Relaxed crystal structures

HgF2 (P63mc), relaxed in r2SCAN+rVV10:
{"group": "P6_3mc", "cell": {"a": 3.802, "c": 13.306}, "sites": [["Hg", "2a", 0, 0, 0], ["Hg", "2b", "1/3", "2/3", 0.2509], ["F", "2a", 0, 0, 0.1848], ["F", "2b", "1/3", "2/3", 0.0623], ["F", "2b", "1/3", "2/3", 0.8143], ["F", "2b", "1/3", "2/3", 0.4382]]}

InOF (P63mc), relaxed in r2SCAN+rVV10:
{"group": "P6_3mc", "cell": {"a": 3.52, "c": 13.489}, "sites": [["In", "2a", 0, 0, 0], ["In", "2b", "1/3", "2/3", 0.2188], ["O", "2a", 0, 0, 0.1713], ["O", "2b", "1/3", "2/3", 0.0382], ["F", "2b", "1/3", "2/3", 0.7944], ["F", "2b", "1/3", "2/3", 0.4094]]}

PbO2 (P63mc), relaxed in r2SCAN+rVV10:
{"group": "P6_3mc", "cell": {"a": 3.385, "c": 16.942}, "sites": [["Pb", "2b", "1/3", "2/3", 0], ["Pb", "2b", "1/3", "2/3", 0.2558], ["O", "2a", 0, 0, 0.4404], ["O", "2a", 0, 0, 0.1953], ["O", "2b", "1/3", "2/3", 0.5611], ["O", "2b", "1/3", "2/3", 0.8164]]}

NaTlF4 (P63mc), relaxed in r2SCAN:
{"group": "P6_3mc", "cell": {"a": 3.924, "c": 12.244}, "sites": [["Na", "2a", 0, 0, 0], ["Tl", "2b", "1/3", "2/3", 0.2443], ["F", "2a", 0, 0, 0.1942], ["F", "2b", "1/3", "2/3", 0.0724], ["F", "2b", "1/3", "2/3", 0.79], ["F", "2b", "1/3", "2/3", 0.4161]]}

NaTlF4 (P63mc), relaxed in r2SCAN+rVV10:
{"group": "P6_3mc", "cell": {"a": 3.905, "c": 12.11}, "sites": [["Na", "2a", 0, 0, 0], ["Tl", "2b", "1/3", "2/3", 0.2458], ["F", "2a", 0, 0, 0.195], ["F", "2b", "1/3", "2/3", 0.0723], ["F", "2b", "1/3", "2/3", 0.7934], ["F", "2b", "1/3", "2/3", 0.4193]]}

LiTlF4 (P63mc), relaxed in r2SCAN:
{"group": "P6_3mc", "cell": {"a": 3.898, "c": 11.699}, "sites": [["Li", "2a", 0, 0, 0], ["Tl", "2b", "1/3", "2/3", 0.2284], ["F", "2a", 0, 0, 0.1666], ["F", "2b", "1/3", "2/3", 0.0488], ["F", "2b", "1/3", "2/3", 0.7727], ["F", "2b", "1/3", "2/3", 0.4068]]}

TlF2 (P63mc), relaxed in r2SCAN:
{"group": "P6_3mc", "cell": {"a": 4.014, "c": 14.297}, "sites": [["Tl", "2a", 0, 0, 0], ["Tl", "2b", "1/3", "2/3", 0.248], ["F", "2a", 0, 0, 0.2085], ["F", "2b", "1/3", "2/3", 0.1002], ["F", "2b", "1/3", "2/3", 0.783], ["F", "2b", "1/3", "2/3", 0.3951]]}

NaTlF4 (P3), relaxed in r2SCAN+rVV10:
{"group": "P3", "cell": {"a": 5.936, "c": 6.918}, "sites": [["Tl", "1b", "1/3", "2/3", 0.125], ["Tl", "1b", "1/3", "2/3", 0.6359], ["Tl", "1c", "2/3", "1/3", 0.3763], ["Na", "1c", "2/3", "1/3", 0.8756], ["Na", "1a", 0, 0, -0.0058], ["Na", "1a", 0, 0, 0.4924], ["F", "3d", 0.3833, 0.3059, 0.1426], ["F", "3d", 0.387, 0.309, 0.6141], ["F", "3d", 0.6064, 0.6965, 0.3788], ["F", "3d", 0.6077, 0.7032, 0.8794]]}
